Relaxed structures: Si0.0625Ge0.9375/Si0.28125Ge0.71875 on Si0.375Ge0.625(001)

Each layer is strained to the substrate's lattice, and an alloy is one quasirandom cell.

Bulk Si0.28125Ge0.71875, strained in its (001) plane (23 Ge and 9 Si atoms), relaxed in r2SCAN+rVV10:
32
Lattice="7.8743 0 0 0 7.8743 0 0 0 11.1872" pbc="T T T"
Ge 0.009 3.96 0.677
Si 3.928 3.964 0.684
Ge 3.934 7.848 0.733
Si 0.004 7.852 0.726
Si 1.941 0.013 2.092
Ge 1.991 3.922 2.092
Ge 5.884 3.95 2.069
Si 5.933 7.864 2.071
Si 1.967 1.942 3.452
Ge 5.906 1.938 3.456
Ge 1.942 5.932 3.485
Ge 5.933 5.938 3.491
Ge 0.03 1.96 4.861
Ge 3.907 1.951 4.86
Si 0.005 5.913 4.883
Ge 3.933 5.922 4.883
Ge 3.933 3.937 6.28
Ge 0.004 3.964 6.258
Ge 0.031 7.846 6.293
Ge 3.907 7.873 6.317
Ge 5.915 3.946 7.697
Ge 1.959 3.95 7.702
Si 1.968 7.862 7.703
Ge 5.906 7.865 7.698
Ge 1.964 1.939 9.077
Ge 5.911 1.964 9.1
Ge 1.969 5.937 9.13
Ge 5.906 5.91 9.153
Ge 0.004 1.931 10.515
Ge 3.933 1.984 10.514
Si 0.009 5.941 10.521
Si 3.928 5.894 10.521

A superlattice of the two layers (78 Ge and 18 Si atoms), relaxed in r2SCAN:
96
Lattice="7.8743 0 0 0 7.8743 0 0 0 33.839" pbc="T T T"
Ge 3.905 0.007 0.744
Ge 3.932 3.928 0.684
Ge 0.006 3.957 0.669
Ge 0.033 7.854 0.703
Ge 5.916 0.003 2.119
Ge 1.964 3.94 2.114
Ge 5.91 3.932 2.103
Si 1.959 7.871 2.129
Ge 1.961 1.944 3.519
Ge 5.914 1.971 3.542
Ge 1.965 5.93 3.529
Ge 5.909 5.902 3.539
Ge 0.005 1.967 4.968
Ge 3.932 1.965 4.953
Ge 0.002 5.907 4.975
Ge 3.935 5.908 4.96
Ge 3.938 0.001 6.389
Ge 7.873 0.006 6.404
Ge 0.003 3.931 6.401
Ge 3.933 3.935 6.385
Ge 1.975 0.006 7.824
Ge 5.899 0.007 7.825
Ge 1.974 3.93 7.825
Ge 5.9 3.93 7.826
Ge 1.97 5.905 9.241
Ge 5.904 5.91 9.247
Ge 1.997 1.969 9.268
Ge 5.877 1.965 9.274
Ge 0.003 1.963 10.675
Si 3.934 1.967 10.673
Ge 0.004 5.911 10.673
Ge 3.933 5.907 10.672
Ge 0.026 0 12.118
Ge 3.91 0.028 12.079
Ge 3.937 3.909 12.073
Ge 7.873 3.936 12.092
Si 1.982 0.005 13.498
Ge 5.891 0.003 13.503
Ge 1.97 3.931 13.512
Ge 5.904 3.934 13.517
Ge 1.973 1.933 14.913
Ge 5.901 1.96 14.939
Ge 1.977 5.94 14.899
Ge 5.897 5.913 14.937
Ge 0.005 1.927 16.349
Ge 0.012 5.948 16.346
Ge 3.931 1.981 16.366
Ge 3.924 5.893 16.363
Ge 0.011 3.935 17.722
Si 3.926 3.938 17.739
Si 0.005 0.004 17.776
Ge 3.932 7.873 17.795
Si 1.937 0.022 19.146
Ge 1.989 3.913 19.143
Ge 5.885 3.942 19.116
Si 5.937 7.871 19.121
Si 1.965 1.942 20.513
Ge 5.908 1.938 20.514
Ge 1.939 5.933 20.528
Ge 5.936 5.938 20.533
Ge 0.03 1.96 21.92
Ge 3.906 1.951 21.917
Si 0.005 5.914 21.931
Ge 3.933 5.923 21.928
Ge 3.933 3.94 23.333
Ge 0.005 3.967 23.313
Ge 0.031 7.843 23.349
Ge 3.906 7.871 23.371
Ge 5.914 3.949 24.753
Ge 1.96 3.954 24.759
Si 1.968 7.86 24.761
Ge 5.906 7.863 24.755
Ge 1.965 1.939 26.135
Ge 5.911 1.965 26.157
Ge 1.969 5.939 26.191
Ge 5.905 5.911 26.214
Ge 0.005 1.931 27.576
Ge 3.933 1.985 27.575
Si 0.008 5.943 27.581
Si 3.929 5.894 27.581
Ge 0.009 3.963 28.926
Si 3.928 3.966 28.932
Ge 3.934 7.846 28.981
Si 0.004 7.85 28.974
Si 1.94 0.011 30.339
Ge 1.993 3.924 30.341
Ge 5.883 3.953 30.319
Si 5.935 7.861 30.318
Si 1.968 1.94 31.694
Ge 5.907 1.936 31.699
Ge 1.942 5.935 31.739
Ge 5.934 5.94 31.745
Ge 3.905 1.945 33.102
Ge 0.032 1.96 33.101
Si 0.006 5.914 33.139
Ge 3.933 5.927 33.142
